Relaxed structures from a DFT study of the step H(g) + Cl* → HCl(g) (at a surface Ge atom next to Ge) on Cl-covered Si(001)-2×1

They can include metastable forms, forms that only their symmetry keeps from distorting, and reference structures, such as a clean host or a free molecule. Many lattices were held, and may come from another functional. Learned potentials proposed many of the starting structures, and made any amorphous part.

A slab (16 Cl, 2 Ge, 32 H and 110 Si atoms), relaxed in r2SCAN+rVV10 with the first 64 atoms held:
160
Lattice="15.3748 0 0 0 15.3748 0 0 0 21" pbc="T T F"
H 1.922 0.789 4.75
H 5.766 0.789 4.75
H 9.609 0.789 4.75
H 13.453 0.789 4.75
H 1.922 3.055 4.75
H 5.766 3.055 4.75
H 9.609 3.055 4.75
H 13.453 3.055 4.75
H 1.922 4.633 4.75
H 5.766 4.633 4.75
H 9.609 4.633 4.75
H 13.453 4.633 4.75
H 1.922 6.899 4.75
H 5.766 6.899 4.75
H 9.609 6.899 4.75
H 13.453 6.899 4.75
H 1.922 8.476 4.75
H 5.766 8.476 4.75
H 9.609 8.476 4.75
H 13.453 8.476 4.75
H 1.922 10.742 4.75
H 5.766 10.742 4.75
H 9.609 10.742 4.75
H 13.453 10.742 4.75
H 1.922 12.32 4.75
H 5.766 12.32 4.75
H 9.609 12.32 4.75
H 13.453 12.32 4.75
H 1.922 14.586 4.75
H 5.766 14.586 4.75
H 9.609 14.586 4.75
H 13.453 14.586 4.75
Si 1.922 1.922 5.718
Si 5.766 1.922 5.718
Si 9.609 1.922 5.718
Si 13.453 1.922 5.718
Si 1.922 5.766 5.718
Si 5.766 5.766 5.718
Si 9.609 5.766 5.718
Si 13.453 5.766 5.718
Si 1.922 9.609 5.718
Si 5.766 9.609 5.718
Si 9.609 9.609 5.718
Si 13.453 9.609 5.718
Si 1.922 13.453 5.718
Si 5.766 13.453 5.718
Si 9.609 13.453 5.718
Si 13.453 13.453 5.718
Si 0 1.922 7.077
Si 3.844 1.922 7.077
Si 7.687 1.922 7.077
Si 11.531 1.922 7.077
Si 0 5.766 7.077
Si 3.844 5.766 7.077
Si 7.687 5.766 7.077
Si 11.531 5.766 7.077
Si 0 9.609 7.077
Si 3.844 9.609 7.077
Si 7.687 9.609 7.077
Si 11.531 9.609 7.077
Si 0 13.453 7.077
Si 3.844 13.453 7.077
Si 7.687 13.453 7.077
Si 11.531 13.453 7.077
Si 3.874 0 8.433
Si 7.656 0 8.433
Si 11.562 0 8.433
Si 15.345 0 8.433
Si 3.872 3.843 8.431
Si 7.657 3.843 8.433
Si 11.562 3.843 8.433
Si 15.346 3.843 8.431
Si 3.875 7.687 8.435
Si 7.66 7.687 8.437
Si 11.558 7.687 8.437
Si 15.343 7.687 8.435
Si 3.872 11.532 8.431
Si 7.657 11.531 8.433
Si 11.562 11.531 8.433
Si 15.346 11.532 8.431
Si 1.922 0 9.712
Si 9.609 0 9.71
Si 1.922 3.844 9.712
Si 9.609 3.843 9.713
Si 1.922 7.687 9.713
Si 9.609 7.687 9.726
Si 1.922 11.531 9.712
Si 9.609 11.532 9.712
Si 5.765 0 9.866
Si 13.454 0 9.866
Si 5.762 3.84 9.862
Si 13.456 3.84 9.863
Si 5.768 7.687 9.87
Si 13.451 7.687 9.87
Si 5.762 11.535 9.862
Si 13.456 11.535 9.863
Si 1.922 1.922 11.033
Si 9.609 1.92 11.032
Si 1.922 5.765 11.033
Si 9.609 5.759 11.043
Si 1.922 9.61 11.033
Si 9.609 9.616 11.043
Si 1.922 13.453 11.033
Si 9.609 13.454 11.032
Si 5.764 1.921 11.263
Si 13.454 1.921 11.263
Si 5.758 5.758 11.259
Si 13.46 5.758 11.259
Si 5.758 9.617 11.259
Si 13.46 9.617 11.259
Si 5.764 13.454 11.263
Si 13.454 13.454 11.263
Si 0.094 1.921 12.514
Si 3.749 1.922 12.514
Si 7.78 1.914 12.511
Si 11.438 1.914 12.512
Si 7.767 5.721 12.51
Si 11.451 5.721 12.51
Si 0.095 5.764 12.515
Si 3.748 5.764 12.515
Si 0.095 9.61 12.515
Si 3.748 9.61 12.515
Si 7.767 9.654 12.51
Si 11.451 9.654 12.51
Si 0.094 13.453 12.514
Si 3.75 13.453 12.515
Si 7.78 13.461 12.511
Si 11.438 13.461 12.511
Si 0.712 0 13.727
Si 3.131 0 13.727
Si 8.4 0 13.726
Si 10.818 0 13.726
Si 0.712 3.842 13.728
Si 3.131 3.843 13.728
Si 8.4 3.821 13.737
Si 10.819 3.821 13.737
Si 0.713 7.687 13.727
Si 3.131 7.687 13.727
Ge 8.357 7.688 13.746
Ge 10.861 7.687 13.746
Si 0.712 11.532 13.728
Si 3.131 11.532 13.728
Si 8.4 11.554 13.737
Si 10.819 11.554 13.737
Cl 0.008 0 15.659
Cl 3.834 0.002 15.659
Cl 7.695 0 15.657
Cl 11.524 0 15.657
Cl 0.007 3.843 15.659
Cl 3.836 3.844 15.659
Cl 7.695 3.828 15.665
Cl 11.523 3.829 15.666
Cl 0.019 7.687 15.66
Cl 3.825 7.687 15.66
Cl 0.006 11.531 15.659
Cl 3.835 11.533 15.66
Cl 7.695 11.546 15.665
Cl 11.523 11.547 15.666
Cl 7.61 7.688 15.774
Cl 11.608 7.688 15.774

A slab (16 Cl, 2 Ge, 32 H and 110 Si atoms), relaxed in rev-vdW-DF2 with the first 64 atoms held:
160
Lattice="15.3748 0 0 0 15.3748 0 0 0 21" pbc="T T F"
H 1.922 0.789 4.75
H 5.766 0.789 4.75
H 9.609 0.789 4.75
H 13.453 0.789 4.75
H 1.922 3.055 4.75
H 5.766 3.055 4.75
H 9.609 3.055 4.75
H 13.453 3.055 4.75
H 1.922 4.633 4.75
H 5.766 4.633 4.75
H 9.609 4.633 4.75
H 13.453 4.633 4.75
H 1.922 6.899 4.75
H 5.766 6.899 4.75
H 9.609 6.899 4.75
H 13.453 6.899 4.75
H 1.922 8.476 4.75
H 5.766 8.476 4.75
H 9.609 8.476 4.75
H 13.453 8.476 4.75
H 1.922 10.742 4.75
H 5.766 10.742 4.75
H 9.609 10.742 4.75
H 13.453 10.742 4.75
H 1.922 12.32 4.75
H 5.766 12.32 4.75
H 9.609 12.32 4.75
H 13.453 12.32 4.75
H 1.922 14.586 4.75
H 5.766 14.586 4.75
H 9.609 14.586 4.75
H 13.453 14.586 4.75
Si 1.922 1.922 5.718
Si 5.766 1.922 5.718
Si 9.609 1.922 5.718
Si 13.453 1.922 5.718
Si 1.922 5.766 5.718
Si 5.766 5.766 5.718
Si 9.609 5.766 5.718
Si 13.453 5.766 5.718
Si 1.922 9.609 5.718
Si 5.766 9.609 5.718
Si 9.609 9.609 5.718
Si 13.453 9.609 5.718
Si 1.922 13.453 5.718
Si 5.766 13.453 5.718
Si 9.609 13.453 5.718
Si 13.453 13.453 5.718
Si 0 1.922 7.077
Si 3.844 1.922 7.077
Si 7.687 1.922 7.077
Si 11.531 1.922 7.077
Si 0 5.766 7.077
Si 3.844 5.766 7.077
Si 7.687 5.766 7.077
Si 11.531 5.766 7.077
Si 0 9.609 7.077
Si 3.844 9.609 7.077
Si 7.687 9.609 7.077
Si 11.531 9.609 7.077
Si 0 13.453 7.077
Si 3.844 13.453 7.077
Si 7.687 13.453 7.077
Si 11.531 13.453 7.077
Si 3.873 0 8.443
Si 7.656 0 8.443
Si 11.562 0 8.443
Si 15.345 0 8.443
Si 3.872 3.842 8.441
Si 7.657 3.843 8.443
Si 11.561 3.843 8.443
Si 15.347 3.843 8.441
Si 3.875 7.687 8.445
Si 7.66 7.687 8.447
Si 11.558 7.687 8.447
Si 15.344 7.687 8.445
Si 3.872 11.532 8.441
Si 7.657 11.531 8.443
Si 11.561 11.531 8.443
Si 15.347 11.532 8.441
Si 1.922 0 9.734
Si 9.609 0 9.731
Si 1.922 3.843 9.734
Si 9.609 3.844 9.735
Si 1.922 7.687 9.735
Si 9.609 7.687 9.747
Si 1.922 11.532 9.734
Si 9.609 11.531 9.735
Si 5.764 0 9.883
Si 13.454 0 9.883
Si 5.762 3.839 9.879
Si 13.456 3.839 9.879
Si 5.768 7.687 9.887
Si 13.45 7.687 9.887
Si 5.762 11.536 9.879
Si 13.456 11.536 9.879
Si 1.922 1.921 11.066
Si 9.609 1.92 11.064
Si 1.922 5.765 11.066
Si 9.609 5.76 11.077
Si 1.922 9.61 11.066
Si 9.609 9.614 11.077
Si 1.922 13.453 11.066
Si 9.609 13.455 11.064
Si 5.764 1.92 11.287
Si 13.455 1.92 11.287
Si 5.758 5.757 11.283
Si 13.461 5.757 11.283
Si 5.758 9.617 11.283
Si 13.461 9.617 11.283
Si 5.764 13.454 11.287
Si 13.455 13.454 11.287
Si 7.775 1.913 12.549
Si 11.443 1.913 12.549
Si 7.761 5.719 12.549
Si 11.457 5.719 12.549
Si 7.761 9.655 12.549
Si 11.457 9.656 12.549
Si 7.775 13.461 12.549
Si 11.443 13.461 12.549
Si 0.089 1.921 12.553
Si 3.755 1.922 12.553
Si 0.09 5.764 12.554
Si 3.753 5.764 12.554
Si 0.09 9.61 12.554
Si 3.753 9.611 12.554
Si 0.089 13.453 12.553
Si 3.755 13.453 12.553
Si 0.709 0 13.775
Si 3.135 0 13.775
Si 8.396 0 13.773
Si 10.822 0 13.773
Si 0.709 3.842 13.776
Si 3.135 3.842 13.776
Si 8.395 3.819 13.785
Si 10.823 3.819 13.785
Si 0.709 7.687 13.774
Si 3.134 7.687 13.774
Ge 8.347 7.687 13.804
Ge 10.871 7.687 13.804
Si 0.708 11.532 13.776
Si 3.135 11.532 13.776
Si 8.396 11.555 13.785
Si 10.823 11.556 13.785
Cl 3.85 0.001 15.722
Cl 7.679 0 15.718
Cl 11.539 0 15.718
Cl 15.369 0 15.722
Cl 3.85 3.844 15.721
Cl 7.676 3.826 15.726
Cl 11.541 3.827 15.727
Cl 15.367 3.842 15.721
Cl 0.01 7.686 15.724
Cl 3.833 7.688 15.724
Cl 3.851 11.533 15.722
Cl 7.676 11.548 15.727
Cl 11.541 11.55 15.727
Cl 15.367 11.531 15.721
Cl 7.575 7.686 15.842
Cl 11.642 7.686 15.842

A slab (16 Cl, 2 Ge, 32 H and 110 Si atoms), relaxed in PBEsol with the first 64 atoms held:
160
Lattice="15.3748 0 0 0 15.3748 0 0 0 21" pbc="T T F"
H 1.922 0.789 4.75
H 5.766 0.789 4.75
H 9.609 0.789 4.75
H 13.453 0.789 4.75
H 1.922 3.055 4.75
H 5.766 3.055 4.75
H 9.609 3.055 4.75
H 13.453 3.055 4.75
H 1.922 4.633 4.75
H 5.766 4.633 4.75
H 9.609 4.633 4.75
H 13.453 4.633 4.75
H 1.922 6.899 4.75
H 5.766 6.899 4.75
H 9.609 6.899 4.75
H 13.453 6.899 4.75
H 1.922 8.476 4.75
H 5.766 8.476 4.75
H 9.609 8.476 4.75
H 13.453 8.476 4.75
H 1.922 10.742 4.75
H 5.766 10.742 4.75
H 9.609 10.742 4.75
H 13.453 10.742 4.75
H 1.922 12.32 4.75
H 5.766 12.32 4.75
H 9.609 12.32 4.75
H 13.453 12.32 4.75
H 1.922 14.586 4.75
H 5.766 14.586 4.75
H 9.609 14.586 4.75
H 13.453 14.586 4.75
Si 1.922 1.922 5.718
Si 5.766 1.922 5.718
Si 9.609 1.922 5.718
Si 13.453 1.922 5.718
Si 1.922 5.766 5.718
Si 5.766 5.766 5.718
Si 9.609 5.766 5.718
Si 13.453 5.766 5.718
Si 1.922 9.609 5.718
Si 5.766 9.609 5.718
Si 9.609 9.609 5.718
Si 13.453 9.609 5.718
Si 1.922 13.453 5.718
Si 5.766 13.453 5.718
Si 9.609 13.453 5.718
Si 13.453 13.453 5.718
Si 0 1.922 7.077
Si 3.844 1.922 7.077
Si 7.687 1.922 7.077
Si 11.531 1.922 7.077
Si 0 5.766 7.077
Si 3.844 5.766 7.077
Si 7.687 5.766 7.077
Si 11.531 5.766 7.077
Si 0 9.609 7.077
Si 3.844 9.609 7.077
Si 7.687 9.609 7.077
Si 11.531 9.609 7.077
Si 0 13.453 7.077
Si 3.844 13.453 7.077
Si 7.687 13.453 7.077
Si 11.531 13.453 7.077
Si 3.875 0 8.433
Si 7.655 0 8.433
Si 11.563 0 8.432
Si 15.343 0 8.433
Si 3.873 3.843 8.431
Si 7.656 3.843 8.433
Si 11.563 3.843 8.433
Si 15.345 3.843 8.431
Si 3.877 7.687 8.434
Si 7.659 7.687 8.437
Si 11.56 7.687 8.437
Si 15.342 7.687 8.435
Si 3.873 11.532 8.431
Si 7.656 11.531 8.433
Si 11.563 11.531 8.433
Si 15.345 11.532 8.431
Si 1.922 0 9.712
Si 9.609 0 9.71
Si 1.922 3.844 9.712
Si 9.609 3.843 9.713
Si 1.922 7.687 9.713
Si 9.609 7.687 9.726
Si 1.922 11.531 9.712
Si 9.609 11.531 9.712
Si 5.765 0 9.866
Si 13.454 0 9.866
Si 5.763 3.839 9.862
Si 13.456 3.84 9.862
Si 5.768 7.687 9.87
Si 13.45 7.687 9.87
Si 5.763 11.535 9.862
Si 13.456 11.535 9.862
Si 1.922 1.922 11.035
Si 9.609 1.92 11.035
Si 1.922 5.765 11.036
Si 9.609 5.759 11.046
Si 1.922 9.61 11.036
Si 9.609 9.616 11.046
Si 1.922 13.453 11.036
Si 9.609 13.454 11.035
Si 5.764 1.921 11.261
Si 13.454 1.921 11.261
Si 5.758 5.758 11.257
Si 13.46 5.758 11.257
Si 5.758 9.617 11.257
Si 13.46 9.617 11.257
Si 5.764 13.454 11.261
Si 13.454 13.454 11.261
Si 0.092 1.921 12.513
Si 3.752 1.922 12.513
Si 7.778 1.914 12.51
Si 11.441 1.914 12.511
Si 7.765 5.721 12.51
Si 11.453 5.721 12.51
Si 0.093 5.764 12.514
Si 3.751 5.764 12.515
Si 0.093 9.61 12.514
Si 3.75 9.61 12.515
Si 7.765 9.654 12.51
Si 11.453 9.654 12.51
Si 0.092 13.453 12.514
Si 3.752 13.453 12.514
Si 7.778 13.461 12.51
Si 11.441 13.461 12.51
Si 0.715 0 13.723
Si 3.129 0 13.724
Si 8.403 0 13.723
Si 10.816 0 13.723
Si 0.715 3.842 13.725
Si 3.129 3.843 13.725
Si 8.402 3.82 13.734
Si 10.816 3.82 13.734
Si 0.715 7.687 13.724
Si 3.129 7.687 13.724
Ge 8.358 7.688 13.745
Ge 10.86 7.687 13.745
Si 0.714 11.532 13.725
Si 3.129 11.532 13.725
Si 8.402 11.555 13.734
Si 10.816 11.555 13.734
Cl 0.021 0 15.665
Cl 3.821 0.002 15.665
Cl 7.707 0 15.663
Cl 11.511 0 15.664
Cl 0.02 3.842 15.665
Cl 3.823 3.843 15.666
Cl 7.707 3.826 15.672
Cl 11.511 3.828 15.673
Cl 0.031 7.687 15.666
Cl 3.814 7.688 15.666
Cl 0.02 11.531 15.665
Cl 3.822 11.534 15.666
Cl 7.707 11.548 15.672
Cl 11.511 11.549 15.673
Cl 7.62 7.688 15.777
Cl 11.597 7.688 15.777
